Relaxed point defects in La2CdNiO6 (P21/c)

Each is one defect in a periodic cell, named by the atoms that it adds and removes. Nearby atoms may have rearranged, and its site needn't be the most stable one. Unless it was free, the lattice is the bulk crystal's, which may come from another functional.

Cd in place of one Ni atom (Cd9La16Ni7O48, charge -2), loosely relaxed in r2SCAN:
80
Lattice="-11.1789 0 -0.0473 -5.5341 5.7174 7.9233 5.5341 5.7174 -7.9233" pbc="T T T"
O -6.299 5.998 -6.059
La -2.895 5.376 -5.959
La 2.686 5.403 -5.931
O -0.542 5.849 -5.785
O -4.484 3.926 -4.529
O -3.837 6.885 -4.464
O 0.901 4.108 -4.365
O 1.507 6.762 -4.329
Cd -5.618 5.717 -3.997
Ni -0.03 5.716 -3.976
O -1.567 4.672 -3.621
O -0.962 7.324 -3.585
O -7.407 4.555 -3.545
O -6.754 7.507 -3.463
O 0.481 5.584 -2.166
La -5.689 3.159 -2.017
La -0.066 3.172 -2.007
La -2.739 6.031 -2.017
La -8.348 6.055 -2.037
La -5.68 8.885 -2.016
La -0.086 8.856 -1.972
O -4.935 5.43 -1.937
O -8.951 2.609 -1.814
O -3.371 2.681 -1.801
O -3.335 8.415 -1.813
O -8.957 8.484 -1.823
O -1.289 1.829 -0.482
O -7.407 4.418 -0.489
O -1.772 10.103 -0.481
O -6.848 1.805 -0.382
O -1.81 4.427 -0.441
O -6.872 7.497 -0.412
O -1.294 7.488 -0.381
O -7.353 10.125 -0.438
Cd -5.575 0.012 -0.016
Ni -8.384 2.858 -0.038
Ni -2.795 2.857 -0.013
Cd -0.012 5.703 -0.012
Ni -8.384 8.575 -0.036
Ni -2.795 8.575 -0.013
Cd -5.607 5.683 0.061
O -9.92 3.91 0.309
O -9.896 9.655 0.336
O -9.36 1.296 0.41
O -3.78 1.289 0.419
O -9.417 7.027 0.363
O -4.296 9.661 0.357
O -4.3 3.887 0.456
O -3.816 7.046 0.454
O -7.818 3.108 1.739
O -7.812 8.667 1.75
O -2.219 3.035 1.775
O -2.255 8.734 1.786
La -11.076 2.546 1.943
La -8.452 5.443 1.916
La -2.828 5.421 1.948
La -11.085 8.271 1.944
La -5.505 8.29 1.943
La -5.524 2.546 1.981
O -11.647 5.859 2.107
O -6.139 5.9 2.168
O -10.165 4.15 3.529
O -4.579 4.169 3.495
O -4.052 6.761 3.548
O -9.586 6.7 3.583
Cd -8.306 2.926 3.943
Cd -2.827 2.917 3.944
Ni -11.152 5.718 3.924
Ni -5.563 5.716 3.949
Cd -8.299 8.517 3.952
Cd -2.82 8.506 3.955
O -12.717 4.733 4.265
O -12.14 7.285 4.318
O -7.077 4.674 4.351
O -6.549 7.263 4.405
O -4.989 5.533 5.731
O -10.659 5.575 5.741
La -13.851 5.994 5.93
La -8.305 6.011 5.956
Cd -5.518 5.751 7.839

Cd in place of one Ni atom (Cd9La16Ni7O48, charge -1, atomic moments summing to 0.9 μB), loosely relaxed in r2SCAN:
80
Lattice="-11.1789 0 -0.0473 -5.5341 5.7174 7.9233 5.5341 5.7174 -7.9233" pbc="T T T"
La -2.877 5.373 -5.995
La 2.668 5.425 -5.961
O -6.302 6.016 -6.043
O -0.535 5.848 -5.786
O -4.468 3.972 -4.549
O 0.939 4.131 -4.367
O -3.907 6.879 -4.435
O 1.497 6.773 -4.328
Cd -5.619 5.716 -3.999
Ni -0.029 5.716 -3.975
O -7.334 4.556 -3.566
O -1.557 4.66 -3.623
O -0.998 7.301 -3.584
O -6.769 7.461 -3.445
O 0.475 5.584 -2.165
La -5.667 3.128 -1.981
La -0.065 3.159 -2.005
O -4.935 5.417 -1.954
La -2.725 6.01 -1.988
La -8.366 6.059 -2.003
La -5.682 8.89 -2.002
La -0.085 8.857 -1.976
O -8.923 2.638 -1.83
O -3.35 2.687 -1.808
O -3.34 8.405 -1.813
O -8.951 8.476 -1.823
O -1.287 1.825 -0.465
O -7.396 4.415 -0.471
O -1.777 10.102 -0.483
O -6.855 1.796 -0.367
O -1.793 4.416 -0.43
O -6.875 7.494 -0.409
O -1.292 7.492 -0.377
O -7.358 10.128 -0.432
Cd -5.577 0.006 -0.022
Ni -8.384 2.858 -0.037
Ni -2.795 2.858 -0.013
Cd -0.011 5.709 -0.006
Ni -8.385 8.575 -0.036
Ni -2.795 8.575 -0.013
Cd -5.597 5.692 0.051
O -9.914 3.92 0.294
O -9.895 9.656 0.335
O -9.373 1.301 0.396
O -3.798 1.3 0.405
O -4.303 3.891 0.438
O -9.411 7.023 0.358
O -4.299 9.658 0.353
O -3.813 7.048 0.456
O -7.817 8.674 1.75
O -2.239 3.029 1.782
O -7.847 3.079 1.756
O -2.25 8.745 1.787
La -11.101 2.584 1.905
La -8.446 5.447 1.926
La -11.084 8.264 1.931
La -5.504 8.29 1.949
La -5.524 2.558 1.979
La -2.835 5.423 1.953
O -11.652 5.853 2.11
O -6.129 5.896 2.164
O -10.17 4.143 3.53
O -4.575 4.169 3.502
O -9.594 6.713 3.579
O -4.051 6.769 3.558
Cd -8.321 2.921 3.947
Ni -11.152 5.716 3.924
Ni -5.563 5.716 3.948
Cd -8.304 8.518 3.944
Cd -2.805 8.51 3.95
Cd -2.823 2.915 3.952
O -12.709 4.719 4.27
O -7.076 4.663 4.34
O -12.135 7.29 4.319
O -6.551 7.263 4.397
O -4.999 5.536 5.734
O -10.653 5.58 5.738
La -13.86 5.989 5.923
La -8.294 6.011 5.946
Cd -5.527 5.742 7.848

Ni in place of one O atom (Cd8La16Ni9O47, charge +2, atomic moments summing to 1.9 μB), loosely relaxed in r2SCAN:
80
Lattice="-11.1789 0 -0.0473 -5.5341 5.7174 7.9233 5.5341 5.7174 -7.9233" pbc="T T T"
Cd -5.522 5.716 -7.928
La -2.847 5.326 -5.951
La 2.671 5.399 -5.918
O -6.11 5.845 -5.811
O -0.493 5.901 -5.714
O 0.952 4.144 -4.401
O -4.623 4.159 -4.389
O -4.014 6.731 -4.305
O 1.556 6.781 -4.221
Ni -5.579 5.71 -4.026
Ni 0.005 5.678 -3.926
Cd -8.514 2.916 -3.805
O -7.152 4.661 -3.781
O -1.58 4.64 -3.659
O -6.499 7.399 -3.725
O -0.999 7.22 -3.469
La -8.074 6.321 -2.256
O -5.16 5.542 -2.211
La -0.405 3.035 -2.128
La -5.539 3.051 -2.016
O 0.544 5.361 -2.01
La -2.795 6.069 -2.024
La -5.549 8.976 -1.995
O -8.902 8.56 -1.872
O -3.173 8.586 -1.881
La -0.085 8.846 -1.942
O -3.184 2.573 -1.82
O -9.209 2.771 -1.595
Ni -9.321 4.513 -0.938
O -7.462 4.295 -0.598
O -6.778 1.723 -0.491
O -1.841 4.404 -0.522
O -6.8 7.584 -0.513
O -1.29 7.524 -0.311
O -7.339 10.293 -0.339
O -1.197 1.831 -0.211
O -1.716 10.123 -0.217
Cd -5.701 5.68 -0.075
Ni -8.335 8.601 -0.069
Cd -5.526 0.057 -0.011
Ni -2.78 2.863 0.012
O -9.279 6.101 0.05
Ni -2.812 8.589 -0.016
Ni -8.283 2.731 0.092
Cd -0.233 5.674 0.172
O -3.885 7.039 0.214
O -4.313 9.686 0.242
O -4.372 3.893 0.273
O -9.934 9.489 0.392
O -3.744 1.316 0.482
O -9.382 1.361 0.663
O -7.743 3.205 1.779
O -2.28 3.171 1.788
O -7.856 8.473 1.751
La -3.031 5.561 1.935
La -5.463 8.319 1.887
O -2.549 8.619 1.856
La -11.159 2.514 2.027
La -5.43 2.58 2.024
La -11.373 8.433 1.994
O -5.904 5.886 2.108
La -8.273 5.659 2.171
O -11.914 5.992 2.203
O -10.116 4.284 3.366
O -9.848 6.957 3.394
O -4.524 4.208 3.557
O -4.091 6.843 3.692
Cd -8.329 2.842 3.848
Cd -2.742 3.001 3.923
Ni -11.197 5.784 3.914
Cd -8.443 8.55 3.899
Ni -5.561 5.71 3.97
O -7.045 4.596 4.311
O -6.751 7.137 4.271
O -12.578 4.638 4.436
O -12.279 7.297 4.441
O -10.506 5.646 5.672
O -5.108 5.583 5.8
La -13.852 5.951 5.93
La -8.205 5.87 6.057

Ni in place of one O atom (Cd8La16Ni9O47, charge +4), loosely relaxed in r2SCAN:
80
Lattice="-11.1789 0 -0.0473 -5.5341 5.7174 7.9233 5.5341 5.7174 -7.9233" pbc="T T T"
Cd -5.75 5.495 -7.576
La 2.51 5.38 -5.971
La -2.815 5.389 -5.935
O -0.501 6.035 -5.818
O -6.405 6.053 -5.634
O -4.723 4.18 -4.57
O -4.174 6.806 -4.475
O 0.864 4.171 -4.374
O 1.493 6.776 -4.291
Ni -5.661 5.704 -3.963
Ni -0.066 5.815 -4.014
Cd -8.393 8.474 -4.013
Cd -8.477 2.887 -3.862
O -1.711 4.82 -3.788
O -0.986 7.376 -3.581
O -7.143 4.569 -3.442
O -6.607 7.237 -3.389
La -0.503 3.362 -2.368
O -4.979 5.41 -2.243
O 0.402 5.6 -2.172
La -5.525 2.997 -2.138
La -8.377 6.082 -2.011
O -3.074 2.712 -1.898
La -2.746 6.1 -1.937
La -5.573 8.848 -1.888
La -0.108 8.867 -1.905
O -8.892 8.522 -1.817
O -3.223 8.471 -1.842
O -8.785 2.199 -1.623
Ni -10.401 1.803 -0.862
O -1.743 4.445 -0.438
O -1.789 10.083 -0.361
O -7.394 10.196 -0.414
O -1.077 1.731 -0.33
O -7.617 4.57 -0.296
O -6.843 7.502 -0.333
O -1.286 7.461 -0.269
O -6.59 2.109 -0.189
Cd -5.617 0.104 -0.07
Cd -5.629 5.639 -0.144
Ni -8.212 2.895 0.01
Ni -2.726 2.89 -0.035
Cd -11.05 5.556 -0.029
Ni -8.368 8.585 -0.008
Ni -2.81 8.563 0.002
O -10.045 3.313 0.149
O -4.242 3.932 0.238
O -3.714 1.309 0.303
O -3.876 7.014 0.289
O -4.351 9.666 0.289
O -9.384 6.991 0.398
O -9.891 9.608 0.385
O -7.87 3.119 1.782
O -2.403 3.106 1.794
O -7.796 8.731 1.763
O -2.423 8.66 1.845
La -2.849 5.525 1.896
La -11.226 8.168 1.892
La -5.441 8.218 1.904
La -5.437 2.733 2.004
La -8.245 5.615 2.088
O -5.817 5.604 2.15
O -11.634 5.706 2.078
La -11.279 2.751 2.218
O -9.898 4.299 3.461
O -9.75 6.889 3.55
O -4.058 6.871 3.586
Cd -8.501 8.621 3.819
Cd -8.322 2.848 3.913
O -4.329 4.32 3.918
Ni -11.098 5.671 3.895
Ni -5.504 5.781 4.004
O -6.704 7.241 4.089
O -12.41 4.349 4.188
O -12.285 7.121 4.282
O -6.935 4.626 4.399
La -13.882 5.599 5.588
O -10.609 5.604 5.712
La -8.223 5.952 5.964
O -5.085 5.953 6.023

Ni in place of one O atom (Cd8La16Ni9O47, charge +3, atomic moments summing to 1 μB), loosely relaxed in r2SCAN:
80
Lattice="-11.1789 0 -0.0473 -5.5341 5.7174 7.9233 5.5341 5.7174 -7.9233" pbc="T T T"
Cd -5.759 5.493 -7.559
La 2.5 5.384 -5.959
La -2.814 5.406 -5.935
O -0.499 6.023 -5.805
O -6.422 6.061 -5.626
O -4.722 4.191 -4.587
O -4.18 6.809 -4.484
O 0.863 4.163 -4.372
O 1.484 6.777 -4.298
Ni -5.659 5.707 -3.965
Ni -0.064 5.809 -4.002
Cd -8.395 8.456 -4.006
Cd -8.474 2.888 -3.85
O -1.715 4.815 -3.782
O -0.988 7.359 -3.549
O -7.136 4.57 -3.441
O -6.596 7.242 -3.381
La -0.501 3.362 -2.362
O -4.955 5.42 -2.257
O 0.416 5.583 -2.161
La -5.555 3.023 -2.1
La -8.354 6.094 -1.977
O -3.088 2.709 -1.901
La -2.734 6.101 -1.929
La -5.569 8.855 -1.895
La -0.102 8.875 -1.909
O -3.221 8.474 -1.839
O -8.887 8.555 -1.811
O -8.804 2.168 -1.63
Ni -10.437 1.776 -0.885
O -1.746 4.44 -0.437
O -1.791 10.086 -0.365
O -7.409 10.228 -0.406
O -1.109 1.707 -0.345
O -7.577 4.673 -0.319
O -1.278 7.468 -0.265
O -6.823 7.572 -0.315
O -6.567 2.086 -0.189
Cd -5.623 5.661 -0.152
Cd -5.615 0.104 -0.076
Ni -8.226 2.851 0.016
Ni -2.73 2.88 -0.038
Cd -11.04 5.541 -0.025
Ni -8.365 8.616 -0.003
Ni -2.807 8.567 0.005
O -10.073 3.279 0.155
O -4.243 3.928 0.228
O -3.708 1.298 0.299
O -3.868 7.015 0.293
O -4.35 9.668 0.292
O -9.382 7.008 0.396
O -9.902 9.616 0.392
O -7.84 3.113 1.812
O -2.405 3.097 1.793
O -2.416 8.668 1.847
O -7.793 8.764 1.77
La -2.867 5.51 1.895
La -11.217 8.163 1.902
La -5.445 8.215 1.904
La -5.457 2.729 1.992
La -8.228 5.568 2.043
O -5.802 5.61 2.149
O -11.651 5.702 2.072
La -11.28 2.748 2.21
O -9.911 4.287 3.453
O -9.736 6.863 3.515
O -4.047 6.864 3.588
Cd -8.519 8.61 3.82
Cd -8.323 2.843 3.915
O -4.328 4.314 3.909
Ni -11.096 5.666 3.886
Ni -5.502 5.78 4.005
O -6.692 7.252 4.093
O -12.419 4.352 4.183
O -12.272 7.128 4.288
O -6.934 4.626 4.395
La -13.895 5.6 5.583
O -10.598 5.59 5.699
La -8.219 5.959 5.944
O -5.107 5.924 6.012

Ni in place of one O atom (Cd8La16Ni9O47, charge +5, atomic moments summing to 1 μB), loosely relaxed in r2SCAN:
80
Lattice="-11.1789 0 -0.0473 -5.5341 5.7174 7.9233 5.5341 5.7174 -7.9233" pbc="T T T"
Cd -5.783 5.443 -7.553
La 2.499 5.382 -5.956
La -2.816 5.383 -5.93
O -0.5 6.042 -5.828
O -6.402 6.072 -5.639
O -4.726 4.179 -4.561
O -4.175 6.806 -4.458
O 0.868 4.175 -4.368
O 1.489 6.785 -4.296
Ni -5.665 5.701 -3.961
Ni -0.067 5.825 -4.022
Cd -8.396 8.471 -4.02
Cd -8.471 2.876 -3.881
O -1.712 4.828 -3.806
O -0.986 7.385 -3.604
O -7.155 4.561 -3.446
O -6.608 7.236 -3.392
La -0.495 3.381 -2.407
La -5.498 2.982 -2.165
O -4.994 5.401 -2.241
O 0.399 5.622 -2.177
La -8.374 6.092 -2.017
O -3.046 2.704 -1.901
La -2.748 6.09 -1.947
La -5.582 8.84 -1.869
La -0.097 8.844 -1.92
O -8.886 8.53 -1.818
O -3.224 8.478 -1.845
O -8.854 2.179 -1.587
Ni -10.421 1.778 -0.832
O -1.739 4.451 -0.454
O -1.8 10.084 -0.381
O -7.39 10.191 -0.409
O -1.016 1.751 -0.349
O -7.638 4.591 -0.26
O -6.85 7.492 -0.321
O -1.295 7.461 -0.266
O -6.605 2.129 -0.213
Cd -5.616 0.12 -0.07
Cd -5.63 5.631 -0.145
Ni -8.212 2.912 0.029
Ni -2.719 2.903 -0.041
Cd -11.053 5.552 -0.036
Ni -8.368 8.581 -0.006
Ni -2.817 8.568 -0.001
O -10.052 3.291 0.189
O -4.231 3.925 0.222
O -3.684 1.31 0.292
O -3.883 7.019 0.277
O -4.352 9.673 0.286
O -9.395 6.996 0.405
O -9.884 9.605 0.397
O -7.853 3.11 1.782
O -2.396 3.122 1.786
O -7.798 8.723 1.765
O -2.419 8.657 1.837
La -2.831 5.541 1.883
La -11.218 8.167 1.9
La -5.444 8.223 1.899
La -5.414 2.737 2.014
La -8.243 5.642 2.097
O -11.616 5.704 2.079
O -5.812 5.598 2.152
La -11.28 2.772 2.278
O -9.87 4.32 3.48
O -9.761 6.905 3.575
O -4.057 6.869 3.58
Cd -8.496 8.625 3.816
Cd -8.314 2.851 3.912
O -4.324 4.323 3.913
Ni -11.1 5.672 3.901
Ni -5.503 5.78 3.999
O -6.708 7.236 4.08
O -12.391 4.326 4.175
O -12.306 7.108 4.29
O -6.93 4.625 4.395
La -13.882 5.557 5.57
O -10.63 5.603 5.719
La -8.255 5.943 5.928
O -5.09 5.939 6.051

Ni in place of one La atom (Cd8La15Ni9O48, charge +1, atomic moments summing to 1.8 μB), loosely relaxed in r2SCAN:
80
Lattice="-11.1789 0 -0.0473 -5.5341 5.7174 7.9233 5.5341 5.7174 -7.9233" pbc="T T T"
Cd -0.174 5.712 -7.913
La -2.968 5.383 -6.007
La 2.728 5.512 -6.03
O -6.043 5.853 -5.825
O -0.672 5.902 -5.72
O 1.41 6.866 -4.575
O 1.062 4.265 -4.525
O -4.58 4.118 -4.391
O -3.976 6.72 -4.319
Ni 0.072 5.748 -3.965
Ni -5.54 5.753 -4
Cd -8.45 2.988 -3.91
Cd -8.41 8.405 -3.882
O -7.002 4.71 -3.715
O -6.43 7.385 -3.734
O -1.37 4.613 -3.435
O -0.995 7.222 -3.432
O -5.041 5.559 -2.199
La -5.564 3.113 -2.064
O 0.935 5.545 -2.109
La -2.74 5.984 -1.964
La -5.616 8.833 -2.044
La -0.178 8.877 -1.964
O -3.256 2.713 -1.86
La -0.096 3.139 -1.925
O -8.993 2.583 -1.838
O -9.053 8.058 -1.777
O -3.241 8.441 -1.841
Ni -8.6 6.273 -1.326
O -7.707 4.665 -0.656
O -7.115 7.279 -0.584
O -7.391 10.006 -0.608
O -6.844 1.936 -0.442
O -1.78 4.404 -0.365
O -1.788 10.157 -0.383
O -1.313 1.751 -0.335
O -1.272 7.514 -0.28
Cd -11.125 0.031 -0.083
Ni -8.452 2.93 -0.093
Cd -5.681 5.683 -0.079
Ni -2.819 2.84 -0.026
Cd 0.006 5.701 -0.043
Ni -8.421 8.524 -0.044
Ni -2.817 8.59 -0.005
O -3.872 1.287 0.293
O -10.018 3.848 0.316
O -4.345 3.941 0.282
O -9.901 9.616 0.338
O -4.364 9.649 0.261
O -9.331 1.318 0.416
O -9.425 7.009 0.448
O -3.864 7.036 0.375
O -7.825 3.177 1.691
O -7.742 8.715 1.706
O -2.381 2.931 1.809
O -2.368 8.759 1.838
La -5.48 2.611 1.931
La -11.17 2.618 1.981
La -2.852 5.374 1.988
La -8.411 5.464 2.031
La -11.203 8.278 1.951
La -5.372 8.278 2.009
O -11.65 5.849 2.105
O -6.043 5.862 2.129
O -4.502 4.147 3.554
O -10.1 4.174 3.568
O -9.648 6.816 3.615
O -4.006 6.781 3.609
Cd -8.289 2.813 3.863
Ni -11.164 5.713 3.917
Cd -8.261 8.59 3.891
Ni -5.525 5.696 3.956
O -12.688 4.591 4.205
O -7.069 4.643 4.311
O -12.198 7.308 4.288
O -6.541 7.247 4.381
O -10.717 5.576 5.747
O -4.981 5.505 5.752
La -13.816 6.012 5.819
La -8.334 5.983 5.916

Ni in place of one Cd atom (Cd7La16Ni9O48, charge +2), relaxed in r2SCAN:
80
Lattice="-11.1789 0 -0.0473 -5.5341 5.7174 7.9233 5.5341 5.7174 -7.9233" pbc="T T T"
O -6.043 5.812 -6.061
La -2.926 5.481 -6.002
La 2.738 5.45 -5.965
O -0.56 5.886 -5.782
O -4.59 4.149 -4.367
O 0.988 4.164 -4.392
O -4.07 6.764 -4.331
O 1.498 6.78 -4.325
Cd -8.409 2.858 -4.01
Ni -5.58 5.702 -4.017
Ni -0.026 5.711 -3.972
O -7.123 4.666 -3.722
O -6.604 7.264 -3.708
O -1.542 4.639 -3.609
O -1.038 7.269 -3.542
O 0.494 5.536 -2.168
O -5.139 5.581 -2.204
La -8.357 5.96 -2.075
La -5.653 8.863 -2.07
La -5.641 3.073 -2.025
La -0.075 3.091 -1.989
La -2.7 6.002 -2.009
O -8.904 2.739 -1.859
O -8.901 8.386 -1.851
La -0.071 8.883 -1.945
O -3.275 2.619 -1.786
O -3.257 8.512 -1.797
O -1.725 4.329 -0.454
O -7.327 10.092 -0.513
O -6.946 1.728 -0.43
O -7.347 4.355 -0.44
O -6.904 7.494 -0.387
O -1.293 7.49 -0.364
O -1.127 1.589 -0.31
O -1.563 10.291 -0.336
Ni -8.401 2.863 -0.074
Ni -8.379 8.6 -0.07
Ni -2.795 2.833 0.02
Cd -11.176 5.716 -0.048
Cd -5.585 5.718 -0.026
Ni -2.771 8.574 0.023
Ni -11.177 11.431 -0.047
O -9.621 1.133 0.282
O -9.88 3.943 0.314
O -4.271 3.939 0.334
O -10.05 9.84 0.261
O -9.448 7.103 0.404
O -3.826 7.079 0.393
O -4.229 9.706 0.38
O -3.849 1.343 0.462
O -7.917 2.92 1.745
O -7.897 8.813 1.735
O -2.274 3.046 1.8
O -2.272 8.697 1.81
La -11.104 2.55 1.894
La -11.102 8.341 1.941
La -5.521 2.572 2.017
La -8.473 5.432 1.96
La -2.821 5.472 2.024
La -5.53 8.361 1.975
O -11.672 5.898 2.118
O -6.033 5.854 2.153
O -10.138 4.164 3.49
O -9.633 6.793 3.558
O -4.571 4.169 3.656
O -4.05 6.767 3.675
Cd -13.943 2.858 3.913
Cd -8.355 2.858 3.936
Ni -11.149 5.722 3.922
Cd -8.354 8.575 3.936
Ni -5.594 5.731 3.966
O -12.674 4.654 4.275
O -7.105 4.67 4.276
O -12.162 7.269 4.344
O -6.584 7.283 4.318
O -10.613 5.547 5.731
La -13.916 5.983 5.914
O -5.135 5.617 6.013
La -8.246 5.952 5.951
Cd -11.122 5.717 7.898

Ni in place of one Cd atom (Cd7La16Ni9O48, charge +1, atomic moments summing to 1 μB), loosely relaxed in r2SCAN:
80
Lattice="-11.1789 0 -0.0473 -5.5341 5.7174 7.9233 5.5341 5.7174 -7.9233" pbc="T T T"
O -6.03 5.803 -6.07
La 2.746 5.44 -5.977
La -2.922 5.461 -6.023
O -0.565 5.89 -5.777
O -4.583 4.154 -4.392
O 0.989 4.16 -4.405
O -4.066 6.76 -4.355
O 1.506 6.773 -4.336
Ni -5.576 5.702 -4.031
Ni -0.021 5.708 -3.969
O -7.123 4.667 -3.725
O -6.599 7.269 -3.712
O -1.535 4.638 -3.595
O -1.029 7.267 -3.528
O 0.512 5.524 -2.168
O -5.132 5.581 -2.217
La -8.345 5.971 -2.061
La -5.662 8.864 -2.068
La -5.648 3.091 -2.02
La -0.078 3.09 -1.976
La -2.709 6.004 -2.004
O -8.901 2.733 -1.857
O -8.903 8.385 -1.852
La -0.063 8.891 -1.938
O -3.295 2.635 -1.793
O -3.29 8.48 -1.809
O -7.349 4.389 -0.452
O -1.739 4.355 -0.456
O -7.343 10.103 -0.503
O -6.911 1.747 -0.427
O -6.884 7.496 -0.401
O -1.286 7.499 -0.373
O -1.182 1.647 -0.306
O -1.647 10.217 -0.344
Ni -8.4 2.846 -0.058
Ni -8.387 8.596 -0.063
Ni -2.788 2.836 0.012
Cd -11.175 5.717 -0.049
Cd -5.586 5.717 -0.023
Ni -2.773 8.588 0.008
O -9.526 1.215 0.293
O -9.887 3.934 0.323
O -4.29 3.937 0.349
O -9.992 9.786 0.255
O -3.826 7.047 0.402
O -9.435 7.079 0.405
O -4.262 9.686 0.378
O -3.831 1.33 0.453
O -7.878 8.796 1.742
O -7.884 2.953 1.759
O -2.271 3.05 1.802
O -2.271 8.701 1.807
La -11.108 2.538 1.885
La -11.092 8.344 1.926
La -5.511 2.57 2.018
La -8.466 5.432 1.951
La -2.84 5.466 2.012
La -5.525 8.341 1.969
O -11.691 5.908 2.116
O -6.046 5.854 2.168
O -10.146 4.166 3.475
O -9.641 6.794 3.543
O -4.577 4.164 3.662
O -4.053 6.766 3.679
Cd -8.355 2.857 3.936
Ni -11.155 5.725 3.917
Cd -8.355 8.575 3.935
Cd -2.767 2.857 3.96
Ni -5.6 5.73 3.981
Cd -2.766 8.575 3.96
O -12.682 4.66 4.284
O -7.111 4.672 4.303
O -6.592 7.279 4.344
O -12.165 7.273 4.354
O -10.609 5.542 5.724
La -13.921 5.994 5.93
O -5.146 5.629 6.02
La -8.253 5.966 5.972
Ni -16.709 5.716 7.875
Cd -11.12 5.716 7.897
